Relaxed structures: Pm-3m Mg3NF3(100) on I-42d AgGaS2(101)

4 cells of Mg3NF3(100) on 2 of AgGaS2(101), with [011] along [010]; the film is strained by −0.2% and −3.0% in the plane and +1.1% along its normal. The learned potential PET-MAD placed the film on the substrate, for up to three pairs of terminations. DFT then relaxed up to 6 Å on each side of the interface, with the rest of the substrate held and the rest of the film rigid, and the same atoms of each slab alone.

The interface (20 Ag, 60 F, 20 Ga, 60 Mg, 20 N and 40 S atoms), relaxed in r2SCAN+rVV10:
220
Lattice="5.7346 0 0 0 11.8003 0 0 0 60.48" pbc="T T F"
S 0.87 5.686 7.662
S 3.737 11.586 7.662
Ag 2.686 4.28 8.122
Ag 5.554 10.181 8.122
Ag 5.454 1.109 8.906
Ag 2.586 7.009 8.906
S 4.417 3.369 9.436
S 1.55 9.27 9.436
Ga 0.081 5.209 9.7
Ga 2.948 11.109 9.7
S 1.679 1.091 10.427
S 4.546 6.991 10.427
Ga 2.863 2.936 11.08
Ga 5.731 8.836 11.08
S 1.426 4.65 11.496
S 4.293 10.55 11.496
Ag 0.019 0.664 12.301
Ag 2.886 6.564 12.301
S 4.084 2.476 12.944
S 1.216 8.376 12.944
Ag 0 4.3 13.57
Ag 2.867 10.2 13.57
S 1.434 0.329 14.387
S 4.301 6.229 14.387
Ga 2.867 2.046 14.823
Ga 0 7.947 14.823
S 1.651 3.87 15.45
S 4.518 9.77 15.45
Ga 2.867 5.693 16.076
Ga 0 11.593 16.076
S 4.301 1.511 16.513
S 1.434 7.411 16.513
Ag 0 3.44 17.329
Ag 2.867 9.34 17.329
S 4.084 5.263 17.956
S 1.216 11.163 17.956
Ag 2.867 1.186 18.582
Ag 0 7.087 18.582
S 1.434 3.115 19.398
S 4.301 9.015 19.398
Ga 2.867 4.833 19.835
Ga 0 10.733 19.835
S 4.518 0.756 20.462
S 1.651 6.657 20.462
Ga 0 2.58 21.088
Ga 2.867 8.48 21.088
S 4.301 4.298 21.525
S 1.434 10.198 21.525
Ag 2.867 0.326 22.341
Ag 0 6.227 22.341
S 1.216 2.15 22.968
S 4.084 8.05 22.968
Ag 2.867 3.973 23.594
Ag 0 9.873 23.594
S 4.301 0.002 24.41
S 1.434 5.902 24.41
Ga 0 1.72 24.847
Ga 2.867 7.62 24.847
S 4.518 3.543 25.474
S 1.651 9.443 25.474
Ga 0 5.367 26.1
Ga 2.867 11.267 26.1
S 1.456 1.194 26.545
S 4.366 7.133 26.524
Ag 2.905 3.113 27.433
Ag 0.239 8.979 27.605
S 1.264 4.999 27.924
S 4.05 10.693 27.932
Ag 0.185 0.406 28.615
Ag 3.155 6.667 28.664
S 4.623 2.591 29.249
S 1.615 8.425 29.675
Ga 0.044 4.529 29.799
Ga 2.945 10.249 29.891
Ga 2.67 2.248 30.215
S 1.732 0.287 30.633
S 4.581 6.2 30.731
S 1.786 4.029 31.131
S 4.731 10.033 31.191
Ga 0.081 8.047 31.42
F 3.042 2.007 33.438
N 0.232 7.902 33.36
Mg 4.442 6.341 33.54
Mg 1.575 0.541 33.556
F 3.068 7.905 33.604
Mg 4.406 9.484 33.637
Mg 1.593 3.465 33.657
F 0.175 4.99 33.695
Mg 4.456 0.541 33.801
N 0.159 1.996 33.828
Mg 4.472 3.458 33.816
Mg 1.657 6.372 33.758
Mg 1.626 9.447 33.809
F 0.162 10.836 33.837
N 3.048 4.923 33.858
N 2.989 10.911 33.868
F 1.552 6.507 35.813
F 4.508 6.489 35.814
F 1.552 9.292 35.841
F 4.491 9.313 35.791
F 4.458 0.545 35.941
Mg 0.213 1.991 35.906
F 1.607 3.485 35.939
F 4.477 3.473 35.934
Mg 3.048 4.949 35.897
Mg 3.004 10.909 35.906
F 1.602 0.547 36
Mg 0.127 7.898 35.951
Mg 1.597 0.54 38.032
Mg 4.467 0.54 38.017
N 0.165 2.011 38.044
Mg 1.599 3.48 38.012
Mg 4.469 3.476 38.015
F 0.165 4.973 38.015
N 3.033 4.974 38.012
Mg 1.596 6.432 38.029
Mg 4.463 6.431 38.03
N 0.158 7.908 38.028
F 3.027 7.907 38.004
Mg 1.595 9.383 38.029
Mg 4.461 9.387 38.025
F 0.162 10.843 38.022
N 3.031 10.842 38.018
F 3.035 2.011 38.058
F 1.598 0.533 40.141
F 4.465 0.533 40.141
Mg 0.164 2.009 40.141
F 1.598 3.484 40.141
F 4.465 3.484 40.141
Mg 3.031 4.959 40.141
F 1.598 6.434 40.141
F 4.465 6.434 40.141
Mg 0.164 7.909 40.141
F 1.598 9.384 40.141
F 4.465 9.384 40.141
Mg 3.031 10.859 40.141
Mg 1.598 0.533 42.254
Mg 4.465 0.533 42.254
N 0.164 2.009 42.254
F 3.031 2.009 42.254
Mg 1.598 3.484 42.254
Mg 4.465 3.484 42.254
F 0.164 4.959 42.254
N 3.031 4.959 42.254
Mg 1.598 6.434 42.254
Mg 4.465 6.434 42.254
N 0.164 7.909 42.254
F 3.031 7.909 42.254
Mg 1.598 9.384 42.254
Mg 4.465 9.384 42.254
F 0.164 10.859 42.254
N 3.031 10.859 42.254
F 1.598 0.533 44.367
F 4.465 0.533 44.367
Mg 0.164 2.009 44.367
F 1.598 3.484 44.367
F 4.465 3.484 44.367
Mg 3.031 4.959 44.367
F 1.598 6.434 44.367
F 4.465 6.434 44.367
Mg 0.164 7.909 44.367
F 1.598 9.384 44.367
F 4.465 9.384 44.367
Mg 3.031 10.859 44.367
Mg 1.598 0.533 46.48
Mg 4.465 0.533 46.48
N 0.164 2.009 46.48
F 3.031 2.009 46.48
Mg 1.598 3.484 46.48
Mg 4.465 3.484 46.48
F 0.164 4.959 46.48
N 3.031 4.959 46.48
Mg 1.598 6.434 46.48
Mg 4.465 6.434 46.48
N 0.164 7.909 46.48
F 3.031 7.909 46.48
Mg 1.598 9.384 46.48
Mg 4.465 9.384 46.48
F 0.164 10.859 46.48
N 3.031 10.859 46.48
F 1.595 0.531 48.592
F 4.463 0.533 48.592
Mg 0.163 2.008 48.593
F 1.596 3.483 48.592
F 4.463 3.482 48.592
Mg 3.03 4.958 48.593
F 1.595 6.432 48.592
F 4.463 6.433 48.592
Mg 0.163 7.908 48.593
F 1.596 9.383 48.592
F 4.463 9.382 48.592
Mg 3.03 10.858 48.593
Mg 1.593 0.531 50.727
Mg 4.462 0.533 50.726
N 0.161 2.006 50.701
F 3.028 2.007 50.688
Mg 1.594 3.483 50.726
Mg 4.461 3.481 50.727
F 0.16 4.957 50.688
N 3.028 4.957 50.701
Mg 1.593 6.431 50.727
Mg 4.462 6.433 50.726
N 0.161 7.907 50.701
F 3.028 7.907 50.688
Mg 1.594 9.383 50.726
Mg 4.461 9.381 50.727
F 0.16 10.857 50.688
N 3.028 10.857 50.701
F 1.593 0.532 52.84
F 4.46 0.532 52.84
Mg 0.16 2.006 52.77
F 1.593 3.482 52.84
F 4.46 3.482 52.84
Mg 3.027 4.956 52.77
F 1.593 6.432 52.84
F 4.46 6.432 52.84
Mg 0.16 7.906 52.77
F 1.593 9.382 52.84
F 4.46 9.382 52.84
Mg 3.027 10.856 52.77

The strained slab of Pm-3m Mg3NF3(100) alone (60 F, 60 Mg and 20 N atoms), relaxed in r2SCAN+rVV10:
140
Lattice="5.7346 0 0 0 11.8003 0 0 0 33.6" pbc="T T F"
F 3.034 2.007 7.156
F 0.166 4.957 7.156
F 3.034 7.908 7.156
F 0.166 10.858 7.156
Mg 1.6 0.532 7.398
Mg 4.467 0.532 7.397
N 0.166 2.007 7.438
Mg 1.6 3.482 7.397
Mg 4.467 3.482 7.398
N 3.034 4.957 7.438
Mg 1.6 6.432 7.398
Mg 4.467 6.433 7.397
N 0.166 7.907 7.438
Mg 1.6 9.383 7.397
Mg 4.467 9.383 7.398
N 3.034 10.857 7.438
F 1.601 0.532 9.534
F 4.468 0.533 9.534
Mg 0.167 2.008 9.543
F 1.601 3.483 9.534
F 4.468 3.482 9.534
Mg 3.035 4.958 9.543
F 1.601 6.433 9.534
F 4.468 6.433 9.534
Mg 0.167 7.908 9.543
F 1.601 9.383 9.534
F 4.468 9.383 9.534
Mg 3.035 10.858 9.543
Mg 1.602 0.533 11.662
Mg 4.469 0.533 11.662
N 0.168 2.008 11.66
F 3.036 2.008 11.658
Mg 1.602 3.483 11.662
Mg 4.469 3.483 11.662
F 0.168 4.958 11.658
N 3.036 4.958 11.66
Mg 1.602 6.433 11.662
Mg 4.469 6.433 11.662
N 0.168 7.908 11.66
F 3.036 7.908 11.658
Mg 1.602 9.383 11.662
Mg 4.469 9.383 11.662
F 0.168 10.858 11.658
N 3.036 10.858 11.66
F 1.603 0.534 13.78
F 4.471 0.534 13.78
Mg 0.17 2.009 13.78
F 1.603 3.484 13.78
F 4.471 3.484 13.78
Mg 3.037 4.959 13.78
F 1.603 6.434 13.78
F 4.471 6.434 13.78
Mg 0.17 7.909 13.78
F 1.603 9.384 13.78
F 4.471 9.384 13.78
Mg 3.037 10.859 13.78
Mg 1.603 0.534 15.893
Mg 4.471 0.534 15.893
N 0.17 2.009 15.893
F 3.037 2.009 15.893
Mg 1.603 3.484 15.893
Mg 4.471 3.484 15.893
F 0.17 4.959 15.893
N 3.037 4.959 15.893
Mg 1.603 6.434 15.893
Mg 4.471 6.434 15.893
N 0.17 7.909 15.893
F 3.037 7.909 15.893
Mg 1.603 9.384 15.893
Mg 4.471 9.384 15.893
F 0.17 10.859 15.893
N 3.037 10.859 15.893
F 1.603 0.534 18.006
F 4.471 0.534 18.006
Mg 0.17 2.009 18.006
F 1.603 3.484 18.006
F 4.471 3.484 18.006
Mg 3.037 4.959 18.006
F 1.603 6.434 18.006
F 4.471 6.434 18.006
Mg 0.17 7.909 18.006
F 1.603 9.384 18.006
F 4.471 9.384 18.006
Mg 3.037 10.859 18.006
Mg 1.603 0.534 20.119
Mg 4.471 0.534 20.119
N 0.17 2.009 20.119
F 3.037 2.009 20.119
Mg 1.603 3.484 20.119
Mg 4.471 3.484 20.119
F 0.17 4.959 20.119
N 3.037 4.959 20.119
Mg 1.603 6.434 20.119
Mg 4.471 6.434 20.119
N 0.17 7.909 20.119
F 3.037 7.909 20.119
Mg 1.603 9.384 20.119
Mg 4.471 9.384 20.119
F 0.17 10.859 20.119
N 3.037 10.859 20.119
F 1.601 0.532 22.231
F 4.469 0.533 22.231
Mg 0.168 2.008 22.232
F 1.601 3.483 22.231
F 4.468 3.482 22.231
Mg 3.036 4.958 22.232
F 1.601 6.432 22.231
F 4.469 6.434 22.231
Mg 0.168 7.908 22.232
F 1.601 9.384 22.231
F 4.468 9.382 22.231
Mg 3.036 10.858 22.232
N 0.167 2.007 24.34
F 3.033 2.007 24.327
F 0.166 4.957 24.327
N 3.034 4.957 24.34
N 0.167 7.907 24.34
F 3.033 7.907 24.327
F 0.166 10.857 24.327
N 3.034 10.857 24.34
Mg 1.599 0.531 24.366
Mg 4.467 0.533 24.365
Mg 1.6 3.483 24.365
Mg 4.466 3.481 24.366
Mg 1.599 6.431 24.366
Mg 4.467 6.433 24.365
Mg 1.6 9.383 24.365
Mg 4.466 9.381 24.366
Mg 0.166 2.007 26.409
Mg 3.033 4.957 26.409
Mg 0.166 7.907 26.409
Mg 3.033 10.857 26.409
F 1.598 0.532 26.479
F 4.466 0.533 26.479
F 1.599 3.483 26.479
F 4.465 3.482 26.479
F 1.598 6.433 26.479
F 4.466 6.433 26.479
F 1.599 9.383 26.479
F 4.465 9.383 26.479

The interface (20 Ag, 60 F, 20 Ga, 60 Mg, 20 N and 40 S atoms), relaxed in r2SCAN+rVV10:
220
Lattice="5.7346 0 0 0 11.8003 0 0 0 60.48" pbc="T T F"
S 4.384 3.413 7.692
S 1.516 9.313 7.692
S 1.589 1.16 8.487
S 4.456 7.06 8.487
Ga 5.394 5.062 8.702
Ga 2.527 10.963 8.702
Ga 2.873 2.864 9.257
Ga 0.005 8.764 9.257
S 1.555 4.713 9.818
S 4.422 10.613 9.818
Ag 0.126 0.816 10.527
Ag 2.994 6.716 10.527
S 4.058 2.475 11.197
S 1.191 8.375 11.197
Ag 5.728 4.291 11.79
Ag 2.861 10.191 11.79
S 1.434 0.329 12.644
S 4.301 6.229 12.644
Ga 2.867 2.046 13.081
Ga 0 7.947 13.081
S 1.651 3.87 13.708
S 4.518 9.77 13.708
Ga 2.867 5.693 14.334
Ga 0 11.593 14.334
S 4.301 1.511 14.771
S 1.434 7.411 14.771
Ag 0 3.44 15.587
Ag 2.867 9.34 15.587
S 4.084 5.263 16.213
S 1.216 11.163 16.213
Ag 2.867 1.186 16.84
Ag 0 7.087 16.84
S 1.434 3.115 17.656
S 4.301 9.015 17.656
Ga 2.867 4.833 18.093
Ga 0 10.733 18.093
S 4.518 0.756 18.72
S 1.651 6.657 18.72
Ga 0 2.58 19.346
Ga 2.867 8.48 19.346
S 4.301 4.298 19.783
S 1.434 10.198 19.783
Ag 2.867 0.326 20.599
Ag 0 6.227 20.599
S 1.216 2.15 21.225
S 4.084 8.05 21.225
Ag 2.867 3.973 21.852
Ag 0 9.873 21.852
S 4.301 0.002 22.668
S 1.434 5.902 22.668
Ga 0 1.72 23.105
Ga 2.867 7.62 23.105
S 4.518 3.543 23.731
S 1.651 9.443 23.731
Ga 0 5.367 24.358
Ga 2.867 11.267 24.358
S 1.434 1.184 24.795
S 4.301 7.085 24.795
Ag 2.867 3.113 25.611
Ag 0 9.014 25.611
S 1.216 4.937 26.237
S 4.084 10.837 26.237
Ag 5.726 0.821 26.844
Ag 3.092 6.639 27.025
S 4.37 2.81 27.61
S 1.45 8.541 27.578
Ga 2.921 10.189 28.079
Ga 0.018 4.55 28.15
S 1.742 0.326 28.574
S 4.539 6.228 29.088
Ga 2.898 2.211 29.21
Ga 0.16 8.085 29.441
S 1.529 3.952 29.799
S 4.372 9.788 29.771
Ag 5.649 0.155 30.112
S 3.802 1.462 31.089
S 1.619 8.123 31.099
Ag 2.844 5.793 31.248
Ag 2.423 10.759 31.418
Ag 0.136 2.881 31.469
Mg 1.116 7.125 33.381
F 5.465 5.569 33.537
Mg 4.001 1.138 33.599
N 2.6 5.591 33.642
F 5.432 11.481 33.612
Mg 1.159 1.121 33.748
N 5.487 2.634 33.723
Mg 4.029 4.104 33.701
N 2.557 11.421 33.717
F 2.595 2.629 33.784
Mg 1.176 4.131 33.763
Mg 4.021 7.081 33.794
Mg 1.109 9.931 33.784
Mg 4.017 9.949 33.809
F 2.574 8.506 33.914
N 5.418 8.513 33.851
F 1.147 1.133 35.827
F 4.022 1.139 35.799
F 1.152 4.12 35.824
F 4.024 4.11 35.802
Mg 5.443 2.614 35.852
Mg 2.561 5.606 35.858
F 1.154 6.998 35.93
F 4.024 6.981 35.885
Mg 5.494 8.463 35.89
F 1.146 10.02 35.893
F 4.024 10.033 35.895
Mg 2.59 11.462 35.871
Mg 1.153 1.139 37.983
Mg 4.021 1.138 37.977
F 2.587 2.615 37.954
N 5.454 2.616 37.961
Mg 1.155 4.094 37.983
Mg 4.02 4.095 37.976
N 2.59 5.555 37.986
F 5.455 5.554 37.998
Mg 1.157 7.035 37.99
Mg 4.021 7.035 37.993
F 2.59 8.516 37.988
N 5.454 8.511 37.993
Mg 1.154 9.989 37.986
Mg 4.023 9.988 37.979
N 2.588 11.474 37.982
F 5.455 11.473 37.988
F 1.155 1.139 40.101
F 4.022 1.139 40.101
Mg 5.455 2.614 40.101
F 1.155 4.089 40.101
F 4.022 4.089 40.101
Mg 2.588 5.564 40.101
F 1.155 7.039 40.101
F 4.022 7.039 40.101
Mg 5.455 8.514 40.101
F 1.155 9.989 40.101
F 4.022 9.989 40.101
Mg 2.588 11.464 40.101
Mg 1.155 1.139 42.213
Mg 4.022 1.139 42.213
F 2.588 2.614 42.213
N 5.455 2.614 42.213
Mg 1.155 4.089 42.213
Mg 4.022 4.089 42.213
N 2.588 5.564 42.213
F 5.455 5.564 42.213
Mg 1.155 7.039 42.213
Mg 4.022 7.039 42.213
F 2.588 8.514 42.213
N 5.455 8.514 42.213
Mg 1.155 9.989 42.213
Mg 4.022 9.989 42.213
N 2.588 11.464 42.213
F 5.455 11.464 42.213
F 1.155 1.139 44.326
F 4.022 1.139 44.326
Mg 5.455 2.614 44.326
F 1.155 4.089 44.326
F 4.022 4.089 44.326
Mg 2.588 5.564 44.326
F 1.155 7.039 44.326
F 4.022 7.039 44.326
Mg 5.455 8.514 44.326
F 1.155 9.989 44.326
F 4.022 9.989 44.326
Mg 2.588 11.464 44.326
Mg 1.155 1.139 46.439
Mg 4.022 1.139 46.439
F 2.588 2.614 46.439
N 5.455 2.614 46.439
Mg 1.155 4.089 46.439
Mg 4.022 4.089 46.439
N 2.588 5.564 46.439
F 5.455 5.564 46.439
Mg 1.155 7.039 46.439
Mg 4.022 7.039 46.439
F 2.588 8.514 46.439
N 5.455 8.514 46.439
Mg 1.155 9.989 46.439
Mg 4.022 9.989 46.439
N 2.588 11.464 46.439
F 5.455 11.464 46.439
F 1.152 1.137 48.551
F 4.02 1.138 48.552
Mg 5.454 2.613 48.553
F 1.152 4.088 48.552
F 4.019 4.087 48.551
Mg 2.587 5.563 48.553
F 1.152 7.037 48.551
F 4.02 7.038 48.552
Mg 5.454 8.513 48.553
F 1.152 9.989 48.552
F 4.019 9.987 48.551
Mg 2.587 11.463 48.553
F 2.584 2.612 50.647
F 5.452 5.562 50.647
F 2.584 8.512 50.647
F 5.452 11.462 50.647
Mg 1.15 1.136 50.686
Mg 4.018 1.138 50.685
N 5.452 2.612 50.66
Mg 1.151 4.088 50.685
Mg 4.018 4.086 50.686
N 2.585 5.562 50.66
Mg 1.15 7.036 50.686
Mg 4.018 7.038 50.685
N 5.452 8.512 50.66
Mg 1.151 9.988 50.685
Mg 4.018 9.986 50.686
N 2.585 11.462 50.66
Mg 5.452 2.611 52.729
Mg 2.584 5.561 52.729
Mg 5.452 8.512 52.729
Mg 2.584 11.462 52.729
F 1.149 1.137 52.8
F 4.017 1.137 52.799
F 1.15 4.088 52.799
F 4.017 4.087 52.8
F 1.149 7.037 52.8
F 4.017 7.038 52.799
F 1.15 9.988 52.799
F 4.017 9.988 52.8

The interface (20 Ag, 60 F, 20 Ga, 60 Mg, 20 N and 40 S atoms), relaxed in r2SCAN+rVV10:
220
Lattice="5.7346 0 0 0 11.8003 0 0 0 60.48" pbc="T T F"
S 0.87 5.686 7.474
S 3.737 11.586 7.474
Ag 2.686 4.28 7.934
Ag 5.554 10.181 7.934
Ag 5.454 1.109 8.718
Ag 2.586 7.009 8.718
S 4.417 3.369 9.248
S 1.55 9.27 9.248
Ga 0.081 5.209 9.511
Ga 2.948 11.109 9.511
S 1.679 1.091 10.238
S 4.546 6.991 10.238
Ga 2.863 2.936 10.891
Ga 5.731 8.836 10.891
S 1.426 4.65 11.308
S 4.293 10.55 11.308
Ag 0.019 0.664 12.113
Ag 2.886 6.564 12.113
S 4.084 2.476 12.755
S 1.216 8.376 12.755
Ag 0 4.3 13.382
Ag 2.867 10.2 13.382
S 1.434 0.329 14.198
S 4.301 6.229 14.198
Ga 2.867 2.046 14.635
Ga 0 7.947 14.635
S 1.651 3.87 15.261
S 4.518 9.77 15.261
Ga 2.867 5.693 15.888
Ga 0 11.593 15.888
S 4.301 1.511 16.325
S 1.434 7.411 16.325
Ag 0 3.44 17.141
Ag 2.867 9.34 17.141
S 4.084 5.263 17.767
S 1.216 11.163 17.767
Ag 2.867 1.186 18.394
Ag 0 7.087 18.394
S 1.434 3.115 19.21
S 4.301 9.015 19.21
Ga 2.867 4.833 19.647
Ga 0 10.733 19.647
S 4.518 0.756 20.273
S 1.651 6.657 20.273
Ga 0 2.58 20.9
Ga 2.867 8.48 20.9
S 4.301 4.298 21.336
S 1.434 10.198 21.336
Ag 2.867 0.326 22.153
Ag 0 6.227 22.153
S 1.216 2.15 22.779
S 4.084 8.05 22.779
Ag 2.867 3.973 23.406
Ag 0 9.873 23.406
S 4.301 0.002 24.222
S 1.434 5.902 24.222
Ga 0 1.72 24.659
Ga 2.867 7.62 24.659
S 4.518 3.543 25.285
S 1.651 9.443 25.285
Ga 0 5.367 25.912
Ga 2.867 11.267 25.912
S 4.355 7.132 26.324
S 1.391 1.139 26.395
Ag 2.858 3.076 27.162
Ag 0.022 9.116 27.246
S 1.209 4.917 27.756
S 4.028 10.875 27.837
Ag 3.042 6.563 28.376
Ag 0.213 0.645 28.635
S 4.366 2.626 29.167
S 1.581 8.521 29.186
Ga 5.701 4.447 29.599
Ga 2.871 10.33 29.745
S 4.426 6.133 30.43
S 1.725 0.324 30.697
Ga 2.789 2.351 30.736
Ga 5.705 7.95 30.663
S 4.638 9.876 31.078
S 1.412 4.016 31.235
F 0.75 7.653 32.4
F 3.595 2.317 32.502
Mg 1.56 0.434 33.43
Mg 4.781 3.61 33.437
Mg 1.866 6.375 33.42
F 0.387 2.037 33.548
F 3.256 7.908 33.545
Mg 4.404 9.563 33.49
F 3.262 4.99 33.562
F 0.293 5.115 33.635
F 0.242 10.834 33.62
F 3.073 10.979 33.604
N 1.743 0.6 35.62
Mg 0.312 2.053 35.575
N 4.603 3.499 35.605
Mg 0.306 5.02 35.619
Mg 3.182 4.993 35.577
N 1.734 6.502 35.608
Mg 3.175 7.94 35.574
N 4.604 9.408 35.619
Mg 0.298 10.891 35.627
Mg 3.159 10.922 35.634
F 4.602 0.573 35.673
F 1.745 3.535 35.663
F 4.608 6.478 35.719
F 1.734 9.428 35.673
Mg 3.172 2.055 35.75
Mg 0.305 7.95 35.763
Mg 4.625 3.537 37.749
F 0.313 5.003 37.746
F 3.177 4.996 37.744
Mg 1.769 6.466 37.75
F 0.294 10.901 37.747
F 3.162 10.905 37.749
Mg 1.71 0.579 37.756
F 0.302 2.054 37.764
F 3.17 2.054 37.78
F 0.305 7.957 37.783
F 3.168 7.955 37.767
Mg 4.576 9.43 37.758
N 1.736 0.578 39.875
F 4.603 0.578 39.875
Mg 0.302 2.053 39.875
Mg 3.17 2.053 39.875
F 1.736 3.528 39.875
N 4.603 3.528 39.875
Mg 0.302 5.003 39.875
Mg 3.17 5.003 39.875
N 1.736 6.478 39.875
F 4.603 6.478 39.875
Mg 0.302 7.953 39.875
Mg 3.17 7.953 39.875
F 1.736 9.428 39.875
N 4.603 9.428 39.875
Mg 0.302 10.903 39.875
Mg 3.17 10.903 39.875
Mg 1.736 0.578 41.988
F 0.302 2.053 41.988
F 3.17 2.053 41.988
Mg 4.603 3.528 41.988
F 0.302 5.003 41.988
F 3.17 5.003 41.988
Mg 1.736 6.478 41.988
F 0.302 7.953 41.988
F 3.17 7.953 41.988
Mg 4.603 9.428 41.988
F 0.302 10.903 41.988
F 3.17 10.903 41.988
N 1.736 0.578 44.101
F 4.603 0.578 44.101
Mg 0.302 2.053 44.101
Mg 3.17 2.053 44.101
F 1.736 3.528 44.101
N 4.603 3.528 44.101
Mg 0.302 5.003 44.101
Mg 3.17 5.003 44.101
N 1.736 6.478 44.101
F 4.603 6.478 44.101
Mg 0.302 7.953 44.101
Mg 3.17 7.953 44.101
F 1.736 9.428 44.101
N 4.603 9.428 44.101
Mg 0.302 10.903 44.101
Mg 3.17 10.903 44.101
Mg 1.736 0.578 46.214
F 0.302 2.053 46.214
F 3.17 2.053 46.214
Mg 4.603 3.528 46.214
F 0.302 5.003 46.214
F 3.17 5.003 46.214
Mg 1.736 6.478 46.214
F 0.302 7.953 46.214
F 3.17 7.953 46.214
Mg 4.603 9.428 46.214
F 0.302 10.903 46.214
F 3.17 10.903 46.214
N 1.734 0.577 48.325
F 4.598 0.576 48.316
Mg 0.299 2.051 48.334
Mg 3.167 2.053 48.334
F 1.731 3.526 48.316
N 4.601 3.527 48.325
Mg 0.3 5.003 48.334
Mg 3.166 5.001 48.334
N 1.734 6.477 48.325
F 4.598 6.476 48.316
Mg 0.299 7.951 48.334
Mg 3.167 7.954 48.334
F 1.731 9.426 48.316
N 4.601 9.427 48.325
Mg 0.3 10.903 48.334
Mg 3.166 10.901 48.334
F 0.298 2.051 50.446
F 3.166 2.051 50.446
F 0.298 5.001 50.446
F 3.165 5.001 50.446
F 0.298 7.951 50.446
F 3.166 7.951 50.446
F 0.298 10.901 50.446
F 3.165 10.901 50.446
Mg 1.731 0.576 50.452
Mg 4.599 3.526 50.452
Mg 1.731 6.476 50.452
Mg 4.599 9.426 50.452
N 1.73 0.575 52.553
Mg 0.296 2.051 52.61
Mg 3.164 2.051 52.61
N 4.597 3.525 52.553
Mg 0.296 5.001 52.61
Mg 3.164 5.001 52.61
N 1.73 6.475 52.553
Mg 0.296 7.951 52.61
Mg 3.164 7.951 52.61
N 4.597 9.425 52.553
Mg 0.296 10.901 52.61
Mg 3.164 10.901 52.61
F 4.599 0.575 52.866
F 1.732 3.525 52.866
F 4.599 6.475 52.866
F 1.732 9.425 52.866

The strained slab of Pm-3m Mg3NF3(100) alone (60 F, 60 Mg and 20 N atoms), relaxed in r2SCAN+rVV10:
140
Lattice="5.7346 0 0 0 11.8003 0 0 0 33.6" pbc="T T F"
F 0.265 2.066 7.102
F 3.132 2.066 7.102
F 0.265 5.016 7.102
F 3.132 5.016 7.102
F 0.265 7.966 7.102
F 3.132 7.966 7.102
F 0.265 10.916 7.102
F 3.132 10.916 7.102
Mg 1.699 0.591 7.203
Mg 4.566 3.541 7.203
Mg 1.699 6.491 7.203
Mg 4.566 9.441 7.203
Mg 0.265 2.066 9.241
Mg 3.133 2.066 9.241
Mg 0.265 5.016 9.241
Mg 3.133 5.016 9.241
Mg 0.265 7.966 9.241
Mg 3.133 7.966 9.241
Mg 0.265 10.917 9.241
Mg 3.133 10.916 9.241
N 1.699 0.591 9.258
F 4.566 0.591 9.267
F 1.699 3.541 9.267
N 4.566 3.541 9.258
N 1.699 6.491 9.258
F 4.566 6.491 9.267
F 1.699 9.441 9.267
N 4.566 9.441 9.258
Mg 1.7 0.592 11.371
F 0.266 2.066 11.364
F 3.134 2.067 11.364
Mg 4.567 3.542 11.371
F 0.266 5.017 11.364
F 3.134 5.016 11.364
Mg 1.7 6.492 11.371
F 0.266 7.967 11.364
F 3.134 7.967 11.364
Mg 4.567 9.442 11.371
F 0.266 10.917 11.364
F 3.134 10.917 11.364
N 1.701 0.592 13.485
F 4.568 0.592 13.485
Mg 0.267 2.067 13.485
Mg 3.135 2.067 13.485
F 1.701 3.542 13.485
N 4.568 3.542 13.485
Mg 0.267 5.017 13.485
Mg 3.135 5.017 13.485
N 1.701 6.492 13.485
F 4.568 6.492 13.485
Mg 0.267 7.967 13.485
Mg 3.135 7.967 13.485
F 1.701 9.442 13.485
N 4.568 9.442 13.485
Mg 0.267 10.917 13.485
Mg 3.135 10.917 13.485
Mg 1.701 0.592 15.598
F 0.267 2.067 15.598
F 3.135 2.067 15.598
Mg 4.568 3.542 15.598
F 0.267 5.017 15.598
F 3.135 5.017 15.598
Mg 1.701 6.492 15.598
F 0.267 7.967 15.598
F 3.135 7.967 15.598
Mg 4.568 9.442 15.598
F 0.267 10.917 15.598
F 3.135 10.917 15.598
N 1.701 0.592 17.711
F 4.568 0.592 17.711
Mg 0.267 2.067 17.711
Mg 3.135 2.067 17.711
F 1.701 3.542 17.711
N 4.568 3.542 17.711
Mg 0.267 5.017 17.711
Mg 3.135 5.017 17.711
N 1.701 6.492 17.711
F 4.568 6.492 17.711
Mg 0.267 7.967 17.711
Mg 3.135 7.967 17.711
F 1.701 9.442 17.711
N 4.568 9.442 17.711
Mg 0.267 10.917 17.711
Mg 3.135 10.917 17.711
Mg 1.701 0.592 19.823
F 0.267 2.067 19.823
F 3.135 2.067 19.823
Mg 4.568 3.542 19.823
F 0.267 5.017 19.823
F 3.135 5.017 19.823
Mg 1.701 6.492 19.823
F 0.267 7.967 19.823
F 3.135 7.967 19.823
Mg 4.568 9.442 19.823
F 0.267 10.917 19.823
F 3.135 10.917 19.823
N 1.699 0.592 21.935
F 4.563 0.591 21.926
Mg 0.264 2.065 21.944
Mg 3.132 2.068 21.943
F 1.696 3.541 21.926
N 4.566 3.542 21.935
Mg 0.265 5.018 21.943
Mg 3.131 5.016 21.944
N 1.699 6.492 21.935
F 4.563 6.491 21.926
Mg 0.264 7.966 21.944
Mg 3.132 7.968 21.943
F 1.696 9.441 21.926
N 4.566 9.442 21.935
Mg 0.265 10.918 21.943
Mg 3.131 10.916 21.944
Mg 1.696 0.591 24.062
F 0.263 2.065 24.056
F 3.131 2.065 24.056
Mg 4.564 3.541 24.062
F 0.263 5.015 24.056
F 3.13 5.015 24.056
Mg 1.696 6.491 24.062
F 0.263 7.965 24.056
F 3.131 7.965 24.056
Mg 4.564 9.441 24.062
F 0.263 10.915 24.056
F 3.13 10.915 24.056
N 1.694 0.589 26.163
Mg 0.261 2.065 26.22
Mg 3.128 2.066 26.22
N 4.562 3.539 26.163
Mg 0.261 5.016 26.22
Mg 3.129 5.015 26.22
N 1.694 6.49 26.163
Mg 0.261 7.965 26.22
Mg 3.128 7.966 26.22
N 4.562 9.44 26.163
Mg 0.261 10.916 26.22
Mg 3.129 10.915 26.22
F 4.564 0.59 26.476
F 1.696 3.54 26.476
F 4.564 6.49 26.476
F 1.696 9.44 26.476
